Relaxed structures from a DFT study of a Si dangling bond (backed by three Si, a centre of the Pb family) near the interface of SiO2 on Si(110)

They can include metastable forms and reference structures, such as a clean host or a free molecule. Learned potentials proposed many of the starting structures, and made any amorphous part.

A reaction's end (H7O73Si152, net moment 1 μB), relaxed in r2SCAN:
232
Lattice="10.8886 0 0 0 11.5491 0 -0.1241 0.8352 31.0585" pbc="T T T"
Si 1.527 4.1 0.53
Si 1.503 0.318 0.605
Si 7.928 2.16 0.625
Si 7.962 6.084 0.64
Si 2.871 6.049 0.676
Si 1.44 7.9 0.667
Si 2.727 9.87 0.698
Si 6.63 0.209 0.829
Si 2.908 2.201 0.759
Si 6.674 4.135 0.844
Si 8.074 9.928 0.801
Si 6.691 8.038 0.855
Si 9.505 2.201 2.428
Si 0.032 4.118 2.427
Si 9.522 6.042 2.447
Si 0.015 0.299 2.485
Si -0.002 7.96 2.546
Si 9.545 9.91 2.615
Si 4.073 6.044 2.694
Si 3.994 9.886 2.687
Si 5.347 0.251 2.757
Si 4.053 2.208 2.78
Si 5.401 4.121 2.777
Si 5.384 7.997 2.771
Si 8.185 2.197 4.443
Si 1.294 0.284 4.499
Si 1.288 4.129 4.467
Si 8.189 6.044 4.453
Si 1.299 7.966 4.526
Si 6.819 0.272 4.569
Si 2.636 2.208 4.606
Si 6.837 4.123 4.592
Si 2.655 6.046 4.552
Si 6.83 7.973 4.594
Si 2.636 9.899 4.573
Si 8.182 9.902 4.55
Si 10.853 0.277 6.447
Si 9.497 2.198 6.413
Si 10.847 4.129 6.417
Si 9.495 6.053 6.424
Si 5.425 0.278 6.47
Si 4.058 2.205 6.477
Si 5.433 4.125 6.483
Si 4.058 6.045 6.453
Si 5.425 7.972 6.485
Si 10.854 7.971 6.465
Si 4.055 9.901 6.463
Si 9.505 9.899 6.486
Si 8.133 2.202 8.347
Si 1.334 4.128 8.345
Si 1.342 0.275 8.369
Si 6.771 0.276 8.395
Si 2.698 2.204 8.386
Si 6.774 4.127 8.407
Si 2.704 6.049 8.378
Si 8.129 6.055 8.356
Si 1.344 7.973 8.381
Si 6.767 7.976 8.417
Si 2.705 9.9 8.396
Si 8.13 9.899 8.398
Si 4.052 2.203 10.302
Si 9.504 2.2 10.268
Si -0.031 4.132 10.27
Si 5.413 4.129 10.327
Si 4.053 6.054 10.309
Si 9.499 6.059 10.277
Si -0.017 7.976 10.309
Si 5.412 7.979 10.345
Si 4.05 9.9 10.335
Si 9.508 9.896 10.309
Si -0.025 11.822 10.295
Si 5.411 11.824 10.315
Si 2.669 2.202 12.2
Si 8.142 2.198 12.191
Si 1.322 4.139 12.203
Si 6.789 4.131 12.236
Si 2.691 6.059 12.227
Si 8.14 6.062 12.205
Si 8.156 9.896 12.236
Si 1.322 11.817 12.236
Si 6.792 11.812 12.218
Si 1.322 7.98 12.258
Si 6.778 7.989 12.271
Si 2.69 9.901 12.268
Si 4.092 2.186 14.065
Si 9.511 2.197 14.101
Si -0.046 4.136 14.12
Si 4.087 6.072 14.125
Si 9.473 6.066 14.141
Si 5.426 11.819 14.129
Si 5.418 4.121 14.153
Si -0.038 7.982 14.197
Si 5.418 8 14.21
Si 4.038 9.911 14.214
Si 9.475 9.896 14.191
Si -0.039 11.815 14.165
Si 2.704 2.166 15.902
Si 1.458 4.119 15.936
Si 8.194 2.202 16.03
Si 8.051 6.042 16.025
Si 2.723 6.071 16.017
Si 6.748 4.079 16.092
Si 1.323 7.978 16.136
Si 8.059 9.919 16.094
Si 1.314 11.848 16.109
Si 6.753 11.871 16.061
Si 6.696 7.991 16.203
Si 2.68 9.911 16.171
Si 0.185 4.189 17.843
Si 9.547 5.963 17.803
Si 9.619 2.347 17.926
Si 4.009 5.987 17.969
Si 10.733 7.971 17.987
Si 9.452 9.949 17.971
Si 5.48 11.78 18.041
Si 5.456 4.136 18.09
Si -0.056 11.839 18.054
Si 5.272 7.938 18.163
Si 3.982 9.98 18.17
H 2.871 2.142 18.685
Si 4.357 2.165 18.76
O 8.566 2.822 19.112
O 8.745 5.577 19.201
O 6.588 11.559 19.24
O 0.994 4.332 19.29
O 3.064 5.967 19.316
O 6.451 4.354 19.399
O 8.683 10.006 19.44
O 0.841 11.617 19.419
O 3.107 10.286 19.548
O 6.091 7.665 19.588
Si 8.022 4.225 19.73
H 4.687 2.146 20.216
Si 1.889 5.328 20.213
Si 0.275 7.916 20.296
Si 7.53 10.772 20.272
Si 1.749 10.661 20.368
O 1.018 6.554 20.802
O 1.042 9.266 20.773
H 9.83 7.926 20.921
Si 6.124 8.158 21.123
O 6.721 9.662 21.125
O 8.348 4.125 21.284
O 8.121 11.867 21.305
O 2.506 4.501 21.445
O 1.958 11.462 21.745
O 4.639 8.219 21.783
O 6.982 7.168 22.101
O 3.102 2.101 22.397
O 4.961 3.984 22.358
Si 3.365 3.691 22.523
Si 8.761 4.601 22.75
Si 7.713 0.831 22.785
O 6.616 2.01 22.764
O 9.209 6.165 22.826
Si 2.09 0.973 22.956
O 10.001 3.729 23.277
Si 8.102 7.26 23.289
O 0.716 1.679 23.441
Si 6.097 3.41 23.376
Si 4.45 8.333 23.39
O 8.416 8.854 23.448
O 9.035 1.291 23.565
O 7.389 4.364 23.603
O 7.028 11.166 23.571
O 3.2 9.267 23.758
Si 10.224 2.288 23.984
O 4.132 6.857 23.998
O 5.82 8.927 24.033
O 2.946 4.071 24.051
Si 7.231 9.71 24.195
O 2.69 11.763 24.258
H 0.365 9.195 24.616
O 0.782 10.059 24.611
O 5.351 3.263 24.819
Si 2.381 10.25 24.754
O 7.823 6.84 24.85
Si 3.906 3.797 25.339
Si 3.623 6.692 25.533
O 10.135 2.519 25.592
O 2.018 6.955 25.629
O 7.598 9.918 25.756
O 10.298 7.155 25.905
O 9.086 4.878 26.13
O 4.019 5.228 26.099
Si 8.819 6.473 26.079
H 6.698 0.71 26.282
O 3.261 2.68 26.296
O 2.857 10.004 26.288
O 4.383 7.84 26.366
Si 0.816 7.022 26.707
Si 9.469 3.432 26.75
Si 6.776 10.887 26.781
O 5.304 10.284 26.957
Si 4.075 9.271 27.061
O 8.127 2.796 27.408
O 8.152 7.038 27.434
O 1.375 1.293 27.567
O 0.887 5.732 27.649
Si 2.652 2.266 27.721
O 1.022 8.282 27.686
O 10.475 3.572 28.015
O 7.479 10.858 28.237
O 9.866 12.015 28.343
O 2.18 3.61 28.501
O 9.691 9.412 28.494
O 3.743 1.468 28.616
Si 0.802 4.45 28.605
O 3.859 8.894 28.623
O 7.377 4.951 28.709
Si 0.544 12.11 28.742
O 5.925 2.837 28.848
Si 7.448 3.353 28.77
Si 7.421 6.55 28.783
Si 0.365 9.166 28.849
O 5.913 7.143 28.86
O 1.117 10.602 28.914
Si 8.936 10.793 28.882
Si 4.761 7.992 29.628
Si 4.804 2.046 29.688
O 8.299 2.908 30.09
O 0.568 4.875 30.148
O 8.298 6.982 30.09
O 0.675 1.324 30.168
O 0.479 8.498 30.313
O 3.765 6.992 30.426
O 5.53 0.883 30.544
O 8.86 10.875 30.49
O 5.514 8.995 30.645
H 3.544 10.706 30.614
O 4.007 3.026 30.698
H 5.59 5.031 30.772

A reaction's end (H7O73Si152, net moment 1 μB), relaxed in HSE06:
232
Lattice="10.8886 0 0 0 11.5491 0 -0.1241 0.8352 31.0585" pbc="T T T"
Si 1.526 4.094 0.546
Si 1.511 0.315 0.639
Si 7.93 2.166 0.652
Si 2.869 6.047 0.692
Si 7.961 6.086 0.655
Si 1.442 7.9 0.693
Si 2.73 9.868 0.734
Si 2.912 2.201 0.787
Si 8.062 9.933 0.818
Si 6.626 0.219 0.853
Si 6.677 4.138 0.87
Si 6.686 8.037 0.875
Si 0.031 4.118 2.442
Si 0.014 0.299 2.508
Si 9.507 2.202 2.451
Si 9.522 6.042 2.462
Si -0.005 7.96 2.564
Si 9.544 9.91 2.625
Si 4.072 6.042 2.71
Si 3.998 9.885 2.716
Si 5.347 0.252 2.782
Si 4.059 2.211 2.804
Si 5.404 4.124 2.8
Si 5.382 7.994 2.79
Si 1.296 0.283 4.515
Si 8.187 2.197 4.461
Si 1.289 4.129 4.478
Si 8.191 6.044 4.464
Si 1.3 7.965 4.54
Si 6.823 0.272 4.586
Si 2.636 2.208 4.623
Si 6.841 4.123 4.61
Si 2.654 6.045 4.564
Si 6.833 7.971 4.607
Si 2.636 9.899 4.594
Si 8.184 9.9 4.56
Si 9.502 2.197 6.423
Si 10.851 4.128 6.426
Si 9.5 6.052 6.43
Si 5.426 0.277 6.482
Si 10.856 0.276 6.458
Si 4.06 2.204 6.491
Si 5.433 4.124 6.494
Si 4.06 6.044 6.462
Si 5.426 7.971 6.494
Si 10.857 7.969 6.476
Si 4.059 9.899 6.476
Si 9.509 9.898 6.491
Si 1.347 0.274 8.376
Si 6.776 0.275 8.402
Si 2.702 2.202 8.399
Si 8.136 2.2 8.352
Si 1.339 4.125 8.35
Si 6.78 4.125 8.41
Si 2.706 6.047 8.385
Si 8.132 6.053 8.355
Si 1.349 7.971 8.388
Si 6.771 7.974 8.42
Si 2.708 9.898 8.405
Si 8.132 9.897 8.397
Si 4.059 2.2 10.315
Si 9.504 2.197 10.27
Si -0.029 4.128 10.27
Si 5.419 4.125 10.325
Si 4.062 6.049 10.31
Si 9.503 6.055 10.269
Si -0.016 7.973 10.311
Si 5.42 7.975 10.347
Si 4.061 9.898 10.337
Si 9.51 9.894 10.303
Si -0.023 11.82 10.296
Si 5.418 11.823 10.32
Si 2.678 2.198 12.211
Si 8.141 2.195 12.192
Si 1.33 4.131 12.194
Si 6.788 4.127 12.234
Si 2.698 6.051 12.221
Si 8.147 6.055 12.194
Si 1.342 7.977 12.245
Si 8.159 9.896 12.227
Si 1.33 11.815 12.227
Si 6.79 11.811 12.228
Si 6.787 7.984 12.269
Si 2.7 9.902 12.261
Si 4.067 2.183 14.097
Si 9.523 2.191 14.089
Si -0.025 4.124 14.115
Si 5.408 4.113 14.143
Si 4.08 6.069 14.125
Si 9.509 6.066 14.102
Si 5.416 11.822 14.139
Si -0.01 7.976 14.177
Si 5.413 7.993 14.197
Si 4.038 9.903 14.211
Si 9.506 9.885 14.156
Si -0.021 11.815 14.157
Si 1.463 4.108 15.942
Si 2.768 2.162 16.037
Si 8.211 2.198 16.018
Si 6.804 4.104 16.029
Si 2.714 6.069 16.022
Si 8.078 6.066 15.958
Si 8.075 9.889 16.027
Si 6.795 11.844 16.037
Si 1.326 11.845 16.098
Si 1.296 7.968 16.15
Si 6.692 7.985 16.18
Si 2.668 9.896 16.16
Si 0.167 4.204 17.833
Si 9.497 5.946 17.781
Si 4.218 2.183 17.867
Si 9.641 2.331 17.913
Si 9.4 9.955 17.934
Si 5.478 4.125 17.979
Si 4.026 5.976 17.962
Si 10.68 7.966 18.005
Si -0.067 11.806 18.018
Si 5.467 11.773 17.978
Si 5.269 7.938 18.157
Si 3.974 9.978 18.151
O 8.608 2.764 19.125
O 8.586 5.513 19.092
O 0.963 4.381 19.277
O 3.107 5.903 19.32
O 8.527 10.098 19.331
O 6.418 11.696 19.315
O 6.379 4.122 19.363
O 0.786 11.536 19.396
O 3.109 10.316 19.526
O 6.068 7.67 19.591
H 2.529 2.102 19.706
Si 7.962 4.141 19.687
H 1.852 2.169 20.015
Si 1.897 5.324 20.207
Si 7.425 10.844 20.241
Si 0.293 7.92 20.296
Si 1.748 10.655 20.354
O 1.053 6.569 20.787
O 1.088 9.246 20.773
H 9.857 7.942 20.94
Si 6.103 8.182 21.118
O 6.662 9.697 21.086
O 8.292 4.142 21.242
O 8.073 11.887 21.289
O 2.467 4.485 21.453
O 1.927 11.478 21.723
O 4.626 8.223 21.793
O 6.976 7.208 22.091
O 4.926 3.968 22.345
O 3.084 2.093 22.422
Si 3.334 3.683 22.528
Si 8.713 4.602 22.709
Si 7.686 0.828 22.781
O 6.598 2.011 22.779
O 9.175 6.159 22.796
Si 2.055 0.97 22.951
O 9.939 3.711 23.235
Si 8.093 7.268 23.282
O 0.681 1.685 23.42
Si 6.065 3.412 23.366
Si 4.444 8.337 23.398
O 8.41 8.86 23.446
O 9.013 1.269 23.56
O 7.344 4.383 23.565
O 7.003 11.157 23.555
O 3.208 9.284 23.766
Si 10.186 2.287 23.964
O 4.108 6.869 24.008
O 5.821 8.915 24.036
O 2.927 4.075 24.055
Si 7.224 9.711 24.19
O 2.64 11.759 24.255
H 0.378 9.154 24.636
O 0.78 10.021 24.634
O 5.33 3.273 24.812
O 7.839 6.845 24.845
Si 2.373 10.245 24.764
Si 3.889 3.802 25.338
Si 3.608 6.697 25.542
O 10.102 2.535 25.57
O 2.006 6.957 25.656
O 7.596 9.935 25.744
O 10.294 7.149 25.937
O 9.067 4.882 26.138
O 4.006 5.232 26.096
Si 8.812 6.475 26.089
H 6.676 0.715 26.278
O 3.253 2.686 26.299
O 2.874 10.012 26.292
O 4.373 7.839 26.376
Si 0.811 7.03 26.738
Si 9.464 3.439 26.75
Si 6.778 10.894 26.777
O 5.318 10.273 26.969
Si 4.083 9.271 27.069
O 8.137 2.804 27.437
O 8.133 7.035 27.44
O 1.39 1.293 27.603
Si 2.66 2.276 27.732
O 0.892 5.754 27.693
O 1.013 8.296 27.704
O 10.492 3.584 27.993
O 7.501 10.876 28.219
O 9.884 12.02 28.377
O 2.186 3.622 28.501
O 9.696 9.423 28.527
O 3.764 1.494 28.621
Si 0.807 4.453 28.616
O 3.871 8.893 28.631
O 7.384 4.956 28.733
Si 7.461 3.361 28.8
Si 7.417 6.552 28.799
Si 0.559 12.111 28.774
O 5.941 2.848 28.887
O 5.908 7.136 28.88
Si 0.368 9.175 28.876
O 1.127 10.603 28.942
Si 8.939 10.805 28.897
Si 4.76 7.99 29.643
Si 4.809 2.062 29.711
O 8.308 2.925 30.122
O 8.288 6.986 30.107
O 0.692 1.315 30.202
O 0.573 4.85 30.165
O 0.487 8.507 30.338
O 3.757 7.001 30.442
O 8.826 10.884 30.499
O 5.524 0.899 30.572
O 3.998 3.031 30.718
O 5.514 8.985 30.663
H 3.548 10.703 30.653
H 5.59 5.028 30.801

A reaction's end (H7O73Si152, net moment 1 μB), relaxed in HSE06:
232
Lattice="10.8886 0 0 0 11.5491 0 -0.1241 0.8352 31.0585" pbc="T T T"
Si 1.537 4.093 0.55
Si 1.523 0.316 0.647
Si 7.941 2.166 0.654
Si 2.878 6.048 0.693
Si 7.966 6.084 0.659
Si 1.451 7.9 0.696
Si 2.74 9.867 0.742
Si 2.925 2.201 0.795
Si 8.072 9.929 0.823
Si 6.639 0.217 0.859
Si 6.684 4.135 0.877
Si 6.692 8.036 0.876
Si 0.041 4.113 2.449
Si 0.024 0.295 2.514
Si 9.516 2.198 2.459
Si 9.529 6.036 2.466
Si 0.003 7.954 2.568
Si 9.553 9.905 2.632
Si 4.081 6.036 2.713
Si 4.008 9.881 2.724
Si 5.359 0.248 2.789
Si 4.069 2.206 2.814
Si 5.414 4.118 2.81
Si 5.391 7.989 2.795
Si 1.304 0.275 4.523
Si 8.197 2.19 4.472
Si 1.297 4.12 4.489
Si 8.201 6.035 4.473
Si 1.308 7.957 4.545
Si 6.832 0.264 4.596
Si 2.646 2.2 4.635
Si 6.849 4.115 4.622
Si 2.663 6.036 4.57
Si 6.841 7.962 4.613
Si 2.645 9.891 4.602
Si 8.193 9.892 4.568
Si 9.51 2.186 6.439
Si 10.859 4.116 6.44
Si 9.508 6.04 6.44
Si -0.025 0.265 6.466
Si 5.435 0.266 6.492
Si 4.068 2.193 6.506
Si 5.442 4.112 6.507
Si 4.068 6.032 6.471
Si -0.023 7.958 6.483
Si 5.435 7.958 6.502
Si 4.068 9.887 6.484
Si 9.517 9.886 6.501
Si 1.355 0.259 8.382
Si 6.783 0.261 8.414
Si 2.711 2.188 8.418
Si 8.145 2.185 8.373
Si 1.347 4.109 8.367
Si 6.786 4.11 8.428
Si 2.714 6.031 8.395
Si 8.142 6.037 8.368
Si 1.357 7.957 8.395
Si 6.78 7.957 8.43
Si 2.717 9.883 8.413
Si 8.139 9.883 8.408
Si 4.063 2.184 10.339
Si 9.512 2.18 10.296
Si -0.018 4.108 10.292
Si 5.428 4.106 10.348
Si 4.067 6.029 10.323
Si 9.516 6.034 10.281
Si -0.009 7.956 10.318
Si 4.068 9.878 10.345
Si 9.515 9.877 10.316
Si -0.015 11.803 10.301
Si 5.421 11.807 10.331
Si 5.428 7.954 10.357
Si 2.687 2.182 12.244
Si 8.152 2.175 12.227
Si 1.332 4.108 12.227
Si 2.7 6.027 12.235
Si 8.163 6.03 12.206
Si 8.156 9.879 12.237
Si 1.343 11.794 12.227
Si 6.792 11.798 12.236
Si 6.8 4.109 12.259
Si 1.342 7.954 12.256
Si 6.8 7.951 12.276
Si 2.707 9.874 12.27
Si 4.083 2.184 14.132
Si 9.523 2.162 14.142
Si 4.072 6.033 14.146
Si 9.507 6.033 14.13
Si -0.008 11.794 14.15
Si 5.417 11.807 14.142
Si -0.028 4.093 14.153
Si 5.436 4.1 14.181
Si 5.43 7.947 14.204
Si -0.029 7.962 14.179
Si 4.077 9.864 14.197
Si 9.5 9.875 14.166
Si 1.395 4.075 16.03
Si 8.086 6.008 15.996
Si 2.651 6.05 16.011
Si 8.064 9.866 16.038
Si 1.444 11.82 16.005
Si 6.776 11.817 16.048
Si 8.217 2.132 16.084
Si 2.804 2.189 16.085
Si 6.792 4.052 16.11
Si 1.298 7.978 16.128
Si 2.732 9.859 16.143
Si 6.71 7.941 16.189
Si 9.491 5.964 17.839
Si 3.951 6.025 17.932
Si 9.426 9.944 17.912
Si 0.081 11.696 17.873
Si 4.15 2.198 18.043
Si 0.111 4.134 17.97
Si 5.395 4.196 18.036
Si 10.705 7.961 17.984
Si 5.472 11.804 17.998
Si 9.444 2.369 18.126
Si 5.275 7.934 18.146
Si 4.017 9.977 18.149
O 8.165 3.14 18.849
H 9.673 1.362 19.234
H 3.222 2.161 19.21
O 8.504 5.785 19.159
O 3.03 5.98 19.292
O 8.608 10.161 19.329
O 0.914 11.553 19.279
O 6.456 11.7 19.313
O 0.99 4.315 19.363
O 6.17 4.517 19.475
O 3.168 10.271 19.544
O 6.06 7.674 19.586
Si 7.77 4.442 19.695
Si 1.884 5.354 20.23
Si 7.472 10.857 20.235
Si 0.275 7.943 20.279
Si 1.788 10.658 20.314
O 1.078 9.275 20.732
O 0.996 6.577 20.794
H 9.836 7.996 20.916
Si 6.128 8.19 21.108
O 6.723 9.69 21.063
O 8.274 4.219 21.194
O 8.093 11.904 21.298
O 2.518 4.578 21.48
O 1.921 11.502 21.673
O 4.658 8.251 21.795
O 6.998 7.21 22.083
O 3.051 2.128 22.33
O 4.945 3.964 22.357
Si 3.349 3.702 22.52
Si 8.715 4.619 22.678
Si 7.697 0.827 22.792
O 6.616 2.015 22.792
O 9.197 6.168 22.802
Si 2.056 0.993 22.901
O 9.927 3.69 23.171
Si 8.111 7.277 23.279
O 0.684 1.688 23.403
Si 6.083 3.416 23.377
Si 4.465 8.35 23.398
O 8.428 8.868 23.445
O 7.001 11.152 23.547
O 9.019 1.253 23.586
O 7.36 4.392 23.553
O 3.234 9.307 23.759
Si 10.19 2.292 23.946
O 4.109 6.882 23.999
O 2.943 4.043 24.058
O 5.843 8.908 24.051
Si 7.242 9.714 24.194
O 2.678 11.792 24.198
O 0.811 10.077 24.614
H 0.401 9.214 24.651
Si 2.406 10.289 24.742
O 5.357 3.284 24.827
O 7.848 6.857 24.843
Si 3.908 3.803 25.344
O 10.119 2.57 25.548
Si 3.607 6.706 25.532
O 2.004 6.957 25.645
O 7.626 9.95 25.742
O 10.297 7.163 25.947
O 9.07 4.896 26.138
O 4.011 5.242 26.085
Si 8.816 6.489 26.091
H 6.695 0.723 26.285
O 3.281 2.688 26.313
O 2.903 10.058 26.273
O 4.362 7.853 26.367
Si 9.477 3.454 26.742
Si 0.819 7.041 26.738
Si 6.801 10.9 26.779
O 5.345 10.269 26.964
Si 4.093 9.289 27.06
O 8.156 2.811 27.436
O 8.131 7.043 27.441
O 1.4 1.306 27.608
Si 2.674 2.285 27.741
O 0.903 5.775 27.706
O 1.035 8.315 27.692
O 10.509 3.597 27.982
O 7.519 10.878 28.223
O 9.898 12.025 28.386
O 2.2 3.635 28.501
O 9.716 9.428 28.528
O 3.771 1.498 28.634
Si 0.819 4.464 28.617
O 3.882 8.91 28.623
O 7.385 4.958 28.729
Si 7.474 3.363 28.799
Si 7.416 6.554 28.799
Si 0.574 12.119 28.78
O 5.956 2.841 28.889
O 5.907 7.139 28.878
Si 0.389 9.182 28.873
O 1.145 10.612 28.945
Si 8.956 10.806 28.903
Si 4.763 8.001 29.638
Si 4.823 2.062 29.719
O 8.321 2.933 30.123
O 8.288 6.984 30.108
O 0.706 1.321 30.208
O 0.582 4.848 30.169
O 0.51 8.508 30.332
O 3.756 7.013 30.437
O 8.84 10.88 30.505
O 5.535 0.897 30.579
O 4.014 3.032 30.727
O 5.522 8.988 30.662
H 3.558 10.701 30.66
H 5.595 5.028 30.809
